Relaxed structures from a DFT study of the Σ3 (112)[1-10] symmetric tilt grain boundary in rock-salt TiC

They can include metastable forms and reference structures, such as a clean host or a free molecule. Learned potentials proposed many of the starting structures, and made any amorphous part.

One form of the boundary (30 C and 30 Ti atoms), relaxed in r2SCAN:
60
Lattice="3.0601 0 0 0 7.4956 0 0 0 26.4879" pbc="T T T"
Ti 1.53 1.874 0.381
C 1.53 5.622 0.381
Ti 0 6.866 1.245
C 0 3.123 1.262
Ti 1.53 4.37 2.133
C 1.53 0.614 2.157
Ti 0 1.891 2.989
C 0 5.624 3.056
Ti 1.53 6.864 3.821
C 1.53 3.118 3.909
C 0 0.662 4.823
Ti 0 4.345 4.755
Ti 1.53 1.846 5.6
C 1.53 5.482 5.963
Ti 0 6.944 6.418
C 1.53 4.133 6.457
C 1.53 0.386 7.549
Ti 0 3.196 7.588
C 1.53 1.735 8.044
Ti 1.53 5.593 8.406
C 0 4.41 9.184
Ti 0 0.597 9.251
C 1.53 6.866 10.098
Ti 1.53 3.117 10.186
C 0 1.876 10.95
Ti 0 5.638 11.018
C 1.53 4.362 11.849
Ti 1.53 0.622 11.874
C 0 6.871 12.744
Ti 0 3.118 12.761
C 1.53 1.874 13.625
Ti 1.53 5.622 13.625
Ti 0 0.63 14.489
C 0 4.372 14.506
Ti 1.53 3.126 15.376
C 1.53 6.881 15.401
Ti 0 5.605 16.233
C 0 1.872 16.3
Ti 1.53 0.631 17.065
C 1.53 4.377 17.153
Ti 0 3.151 17.999
C 0 6.833 18.067
Ti 1.53 5.65 18.844
C 1.53 2.013 19.206
Ti 0 0.552 19.662
C 1.53 3.362 19.701
Ti 0 4.3 20.832
C 1.53 7.11 20.793
C 1.53 5.761 21.288
Ti 1.53 1.902 21.65
C 0 3.086 22.428
Ti 0 6.898 22.495
C 1.53 0.63 23.342
Ti 1.53 4.379 23.43
C 0 5.619 24.194
Ti 0 1.857 24.262
C 1.53 3.133 25.093
Ti 1.53 6.874 25.118
C 0 0.625 25.988
Ti 0 4.378 26.005

One form of the boundary (TiC), relaxed in r2SCAN:
{"group": "Pmma", "cell": {"a": 25.087, "b": 3.06, "c": 7.496}, "sites": [["C", "2a", 0, 0, 0], ["C", "2f", 0.25, 0.5, 0.6251], ["C", "4i", 0.0702, 0, 0.3315], ["C", "4i", 0.1399, 0, 0.6725], ["C", "4i", 0.2203, 0, 0.9999], ["C", "4j", 0.035, 0.5, 0.6683], ["C", "4j", 0.1085, 0.5, 0.9966], ["C", "4j", 0.1745, 0.5, 0.3313], ["Ti", "2c", 0, 0, 0.5], ["Ti", "2f", 0.25, 0.5, 0.1721], ["Ti", "4i", 0.0702, 0, 0.8361], ["Ti", "4i", 0.1424, 0, 0.1658], ["Ti", "4i", 0.1998, 0, 0.5046], ["Ti", "4j", 0.0354, 0.5, 0.1657], ["Ti", "4j", 0.1019, 0.5, 0.4986], ["Ti", "4j", 0.1778, 0.5, 0.8343]]}

The cleaved cell (30 C and 30 Ti atoms, net moment 2.3 μB), relaxed in r2SCAN:
60
Lattice="3.0601 0 0 0 7.4956 0 0 0 39.4879" pbc="T T F"
Ti 1.532 5.492 6.816
C 0.002 4.34 7.468
Ti 0.002 0.551 7.676
C 1.532 6.863 8.35
Ti 1.532 3.159 8.509
C 0.002 1.846 9.216
Ti 0.002 5.601 9.375
Ti 1.532 0.609 10.225
C 1.532 4.346 10.165
Ti 0.002 3.107 11.106
C 0.002 6.854 11.056
C 1.532 1.861 11.931
Ti 1.532 5.612 11.959
Ti 0.002 0.613 12.818
C 0.002 4.352 12.826
Ti 1.532 3.11 13.702
C 1.532 6.865 13.715
C 0.002 1.856 14.619
Ti 0.002 5.59 14.553
Ti 1.532 0.615 15.38
C 1.532 4.364 15.47
Ti 0.002 3.136 16.317
C 0.002 6.819 16.382
Ti 1.532 5.636 17.155
C 1.532 2.005 17.535
Ti 0.002 0.537 17.975
C 1.532 3.363 18.009
Ti 0.002 4.294 19.147
C 1.532 7.107 19.113
C 1.532 5.753 19.601
Ti 1.532 1.891 19.96
C 0.002 3.077 20.736
Ti 0.002 6.889 20.805
C 1.532 0.62 21.654
Ti 1.532 4.37 21.741
C 0.002 5.61 22.508
Ti 0.002 1.846 22.573
C 1.532 3.123 23.403
Ti 1.532 6.864 23.431
C 0.002 0.616 24.298
Ti 0.002 4.367 24.314
Ti 1.532 1.86 25.184
C 1.532 5.613 25.18
C 0.002 3.111 26.062
Ti 0.002 6.858 26.058
Ti 1.532 4.359 26.923
C 1.532 0.608 26.954
Ti 0.002 1.866 27.787
C 0.002 5.61 27.838
C 1.532 3.118 28.712
Ti 1.532 6.829 28.673
Ti 0.002 4.366 29.543
C 0.002 0.621 29.655
Ti 1.532 1.88 30.371
C 1.532 5.627 30.522
Ti 0.002 6.932 31.271
C 1.532 4.479 31.361
C 1.532 0.61 32.326
Ti 0.002 3.342 32.305
C 1.532 1.858 32.671

The cleaved cell (30 C and 30 Ti atoms, net moment 2.3 μB), relaxed in r2SCAN:
60
Lattice="3.0601 0 0 0 7.4956 0 0 0 39.4879" pbc="T T F"
C 1.532 5.607 6.817
C 1.532 4.358 7.161
Ti 0.002 7.09 7.183
C 1.532 0.732 8.127
Ti 0.002 3.184 8.217
C 1.532 1.88 8.966
Ti 1.532 5.628 9.117
C 0.002 4.369 9.833
Ti 0.002 0.618 9.945
Ti 1.532 3.082 10.815
C 1.532 6.866 10.777
C 0.002 1.862 11.65
Ti 0.002 5.613 11.702
C 1.532 4.356 12.534
Ti 1.532 0.611 12.565
Ti 0.002 3.11 13.43
C 0.002 6.859 13.426
C 1.532 1.865 14.308
Ti 1.532 5.608 14.304
Ti 0.002 0.619 15.174
C 0.002 4.364 15.19
Ti 1.532 3.116 16.057
C 1.532 6.871 16.085
Ti 0.002 5.593 16.915
C 0.002 1.862 16.981
Ti 1.532 0.623 17.747
C 1.532 4.368 17.834
Ti 0.002 3.141 18.683
C 0.002 6.825 18.752
Ti 1.532 5.639 19.528
C 1.532 2.005 19.887
Ti 0.002 0.547 20.341
C 1.532 3.359 20.375
Ti 0.002 4.285 21.513
C 1.532 7.111 21.479
C 1.532 5.753 21.953
Ti 1.532 1.888 22.332
C 0.002 3.072 23.106
Ti 0.002 6.884 23.171
C 1.532 0.616 24.018
Ti 1.532 4.362 24.108
Ti 0.002 1.842 24.935
C 0.002 5.604 24.869
C 1.532 3.117 25.772
Ti 1.532 6.857 25.785
C 0.002 0.604 26.661
Ti 0.002 4.361 26.67
Ti 1.532 1.864 27.529
C 1.532 5.609 27.557
C 0.002 3.106 28.432
Ti 0.002 6.854 28.382
C 1.532 0.598 29.322
Ti 1.532 4.357 29.263
Ti 0.002 1.853 30.113
C 0.002 5.594 30.271
Ti 1.532 6.906 30.979
C 1.532 3.115 31.138
Ti 0.002 4.299 31.811
C 0.002 0.592 32.019
Ti 1.532 1.744 32.671
